Relaxed structures: P63/mmc Ti2AlC(0001) on Cmcm ScSi(111)

7 cells of Ti2AlC(0001) on 2 of ScSi(111), with [1-100] along [1-10]; the film is strained by +1.4% and −3.1% in the plane and +0.6% along its normal. The learned potential PET-MAD placed the film on the substrate, for up to three pairs of terminations. DFT then relaxed up to 6 Å on each side of the interface, with the rest of the substrate held and the rest of the film rigid, and the same atoms of each slab alone.

The interface (14 Al, 14 C, 20 Sc, 20 Si and 28 Ti atoms), relaxed in r2SCAN+rVV10:
96
Lattice="5.3292 0 0 -2.3478 10.4082 0 0 0 38.4" pbc="T T F"
Si 4.406 0.492 6.806
Si 0.568 5.696 6.806
Sc 0.392 2.993 7.112
Sc 1.883 8.197 7.112
Si 3.054 2.292 7.637
Sc 3.174 5.088 7.622
Si -0.784 7.497 7.637
Sc -0.665 10.292 7.622
Si 4.437 3.148 9.477
Si 0.599 8.352 9.477
Sc 4.279 0.393 9.607
Sc 0.441 5.597 9.607
Sc 1.693 2.419 10.176
Sc 3.184 7.623 10.176
Si 2.992 4.866 10.341
Si -0.847 10.07 10.341
Si 2.975 0.505 12.043
Si -0.863 5.709 12.043
Sc 4.258 2.953 12.196
Sc 0.419 8.157 12.196
Sc 1.705 4.973 12.772
Sc -2.133 10.177 12.772
Si 1.496 2.217 12.925
Si 2.987 7.421 12.925
Si 2.994 3.061 14.634
Si -0.859 8.284 14.666
Sc 2.743 0.327 14.834
Sc -1.091 5.535 14.796
Sc 0.222 2.343 15.414
Sc 1.693 7.571 15.401
Si 1.528 4.813 15.462
Si 2.983 9.992 15.478
Si 2.935 5.727 17.279
Sc 2.819 3.045 17.366
Sc -1.118 8.208 17.458
Sc 0.215 5.067 17.723
Sc 1.714 10.211 17.765
Si 1.498 0.567 17.981
Si -0.015 2.379 18.177
Si 1.495 7.449 18.226
Ti 2.546 5.378 20.108
Ti 2.399 2.316 20.249
Ti 5.097 0.851 20.307
Ti -0.172 3.831 20.301
Ti -0.071 6.85 20.266
Ti 2.636 8.361 20.326
Ti -0.002 9.779 20.26
C 3.293 0.864 21.42
C 3.365 3.842 21.352
C 0.783 5.345 21.387
C 3.47 6.815 21.39
C 0.674 2.357 21.454
C 0.864 8.311 21.461
C -1.742 9.796 21.484
Ti 1.633 3.866 22.546
Ti -1.014 5.32 22.541
Ti 1.538 0.871 22.597
Ti 4.212 2.363 22.568
Ti 1.715 6.794 22.559
Ti -0.91 8.286 22.595
Ti 1.792 9.801 22.613
Al 5.107 0.842 24.854
Al 2.488 2.329 24.854
Al -0.131 3.816 24.854
Al 2.579 5.303 24.854
Al -0.041 6.79 24.854
Al 2.669 8.277 24.854
Al 0.05 9.764 24.854
Ti 1.543 0.854 27.111
Ti 4.253 2.341 27.111
Ti 1.634 3.828 27.111
Ti -0.986 5.315 27.111
Ti 1.724 6.802 27.111
Ti -0.895 8.289 27.111
Ti 1.815 9.776 27.111
C 3.315 0.861 28.265
C 0.696 2.347 28.265
C 3.405 3.834 28.265
C 0.786 5.321 28.265
C 3.496 6.808 28.265
C 0.877 8.295 28.265
C -1.743 9.782 28.265
Ti 5.087 0.864 29.431
Ti 2.468 2.351 29.431
Ti -0.151 3.838 29.431
Ti 2.559 5.325 29.431
Ti -0.061 6.812 29.431
Ti 2.649 8.299 29.431
Ti 0.03 9.786 29.431
Al 1.508 0.883 31.674
Al 4.218 2.37 31.674
Al 1.599 3.857 31.674
Al -1.021 5.343 31.674
Al 1.689 6.83 31.674
Al -0.93 8.317 31.674
Al 1.78 9.804 31.674

The strained slab of P63/mmc Ti2AlC(0001) alone (14 Al, 14 C and 28 Ti atoms), relaxed in r2SCAN+rVV10:
56
Lattice="5.3292 0 0 -2.3478 10.4082 0 0 0 25.6" pbc="T T F"
Ti 5.04 0.863 7.101
Ti 2.42 2.35 7.101
Ti -0.199 3.837 7.101
Ti 2.511 5.324 7.101
Ti -0.109 6.811 7.101
Ti 2.602 8.298 7.101
Ti -0.019 9.785 7.101
C 3.271 0.857 8.232
C 0.652 2.344 8.232
C 3.362 3.83 8.232
C 0.743 5.317 8.232
C 3.452 6.804 8.232
C 0.833 8.291 8.232
C -1.786 9.778 8.233
Ti 1.499 0.853 9.407
Ti 4.209 2.34 9.407
Ti 1.59 3.826 9.407
Ti -1.03 5.313 9.407
Ti 1.68 6.8 9.407
Ti -0.939 8.287 9.407
Ti 1.771 9.774 9.407
Al 5.083 0.825 11.683
Al 2.464 2.312 11.683
Al -0.155 3.799 11.683
Al 2.554 5.286 11.683
Al -0.065 6.773 11.683
Al 2.645 8.26 11.683
Al 0.026 9.747 11.683
Ti 1.519 0.837 13.94
Ti 4.229 2.324 13.94
Ti 1.609 3.811 13.94
Ti -1.01 5.298 13.94
Ti 1.7 6.785 13.94
Ti -0.919 8.272 13.94
Ti 1.791 9.758 13.94
C 3.291 0.843 15.094
C 0.671 2.33 15.094
C 3.381 3.817 15.094
C 0.762 5.304 15.094
C 3.472 6.791 15.094
C 0.852 8.278 15.094
C -1.767 9.765 15.094
Ti 5.063 0.847 16.26
Ti 2.444 2.334 16.26
Ti -0.175 3.821 16.26
Ti 2.534 5.308 16.26
Ti -0.085 6.795 16.26
Ti 2.625 8.282 16.26
Ti 0.006 9.769 16.26
Al 1.484 0.866 18.503
Al 4.194 2.353 18.503
Al 1.575 3.839 18.503
Al -1.045 5.326 18.503
Al 1.665 6.813 18.503
Al -0.954 8.3 18.503
Al 1.756 9.787 18.503

The interface (14 Al, 14 C, 20 Sc, 20 Si and 28 Ti atoms), relaxed in r2SCAN+rVV10:
96
Lattice="5.3292 0 0 -2.3478 10.4082 0 0 0 38.4" pbc="T T F"
Si 4.406 0.492 6.873
Si 0.568 5.696 6.873
Sc 0.392 2.993 7.178
Sc 1.883 8.197 7.178
Si 3.054 2.292 7.704
Sc 3.174 5.088 7.688
Si -0.784 7.497 7.704
Sc -0.665 10.292 7.688
Si 4.437 3.148 9.543
Si 0.599 8.352 9.543
Sc 4.279 0.393 9.674
Sc 0.441 5.597 9.674
Sc 1.693 2.419 10.242
Sc 3.184 7.623 10.242
Si 2.992 4.866 10.408
Si -0.847 10.07 10.408
Si 2.975 0.505 12.11
Si -0.863 5.709 12.11
Sc 4.258 2.953 12.262
Sc 0.419 8.157 12.262
Sc 1.705 4.973 12.839
Sc -2.133 10.177 12.839
Si 1.496 2.217 12.991
Si 2.987 7.421 12.991
Si 2.983 3.069 14.728
Si -0.869 8.268 14.701
Sc 2.751 0.325 14.867
Sc -1.078 5.526 14.864
Sc 1.68 7.546 15.441
Sc 0.206 2.346 15.466
Si 2.988 9.999 15.546
Si 1.531 4.802 15.573
Si 1.443 0.459 17.368
Si 2.944 5.686 17.389
Sc -1.162 8.147 17.431
Sc 2.831 2.928 17.521
Sc 1.664 10.163 17.841
Sc 0.222 4.954 17.89
Si 0.039 2.232 18.231
Si 1.382 7.413 18.175
Al -0.725 9.889 19.955
Al 3.839 1.423 20.153
Al 1.489 3.022 20.162
Al 4.084 4.213 20.185
Al 1.755 5.808 20.238
Al -0.839 6.988 20.157
Al 1.923 8.671 20.26
Ti 0.574 1.347 22.359
Ti 3.263 2.838 22.425
Ti 0.645 4.348 22.406
Ti 3.38 5.803 22.441
Ti -1.806 8.758 22.423
Ti 0.851 10.25 22.371
Ti 0.791 7.29 22.474
C 2.34 1.336 23.542
C 2.633 10.268 23.527
C -0.272 2.829 23.551
C 2.426 4.322 23.587
C -0.176 5.809 23.605
C 2.555 7.3 23.605
C -0.065 8.787 23.59
Ti 4.122 1.342 24.698
Ti 1.492 2.829 24.711
Ti 4.211 4.316 24.733
Ti 1.597 5.807 24.75
Ti -1.013 7.303 24.747
Ti 1.703 8.805 24.725
Ti -0.936 10.283 24.708
Al 0.545 1.379 27.005
Al 3.255 2.866 27.005
Al 0.636 4.353 27.005
Al 3.346 5.839 27.005
Al 0.727 7.326 27.005
Al -1.893 8.813 27.005
Al 0.817 10.3 27.005
Ti 4.109 1.37 29.27
Ti 1.49 2.857 29.27
Ti 4.2 4.343 29.27
Ti 1.58 5.83 29.27
Ti -1.039 7.317 29.27
Ti 1.671 8.804 29.27
Ti -0.948 10.291 29.27
C 2.339 1.364 30.425
C -0.28 2.851 30.425
C 2.43 4.338 30.425
C -0.189 5.825 30.425
C 2.52 7.311 30.425
C -0.099 8.798 30.425
C 2.611 10.285 30.425
Ti 0.568 1.36 31.59
Ti 3.278 2.847 31.59
Ti 0.658 4.334 31.59
Ti 3.368 5.821 31.59
Ti 0.749 7.308 31.59
Ti -1.871 8.795 31.59
Ti 0.839 10.282 31.59

The strained slab of P63/mmc Ti2AlC(0001) alone (14 Al, 14 C and 28 Ti atoms), relaxed in r2SCAN+rVV10:
56
Lattice="5.3292 0 0 -2.3478 10.4082 0 0 0 25.6" pbc="T T F"
Al 4.15 1.302 7.087
Al 1.53 2.788 7.087
Al 4.24 4.276 7.087
Al 1.62 5.762 7.087
Al -0.999 7.25 7.087
Al 1.711 8.736 7.087
Al -0.909 10.223 7.087
Ti 0.579 1.319 9.326
Ti 3.289 2.806 9.326
Ti 0.67 4.293 9.326
Ti 3.38 5.78 9.326
Ti 0.76 7.267 9.326
Ti -1.859 8.754 9.326
Ti 0.851 10.24 9.326
C 2.353 1.322 10.493
C -0.266 2.809 10.493
C 2.444 4.296 10.493
C -0.176 5.783 10.493
C 2.534 7.27 10.493
C -0.085 8.757 10.493
C 2.625 10.243 10.493
Ti 4.124 1.327 11.638
Ti 1.505 2.814 11.638
Ti 4.214 4.301 11.638
Ti 1.595 5.788 11.638
Ti -1.024 7.275 11.638
Ti 1.685 8.762 11.638
Ti -0.934 10.249 11.638
Al 0.55 1.348 13.918
Al 3.26 2.835 13.918
Al 0.64 4.322 13.918
Al 3.35 5.809 13.918
Al 0.731 7.296 13.918
Al -1.889 8.783 13.918
Al 0.821 10.269 13.918
Ti 4.114 1.339 16.183
Ti 1.494 2.826 16.183
Ti 4.204 4.313 16.183
Ti 1.585 5.8 16.183
Ti -1.035 7.287 16.183
Ti 1.675 8.773 16.183
Ti -0.944 10.26 16.183
C 2.344 1.333 17.338
C -0.276 2.82 17.338
C 2.434 4.307 17.338
C -0.185 5.794 17.338
C 2.525 7.281 17.338
C -0.095 8.768 17.338
C 2.615 10.255 17.338
Ti 0.572 1.33 18.503
Ti 3.282 2.817 18.503
Ti 0.662 4.304 18.503
Ti 3.372 5.79 18.503
Ti 0.753 7.277 18.503
Ti -1.866 8.764 18.503
Ti 0.843 10.251 18.503
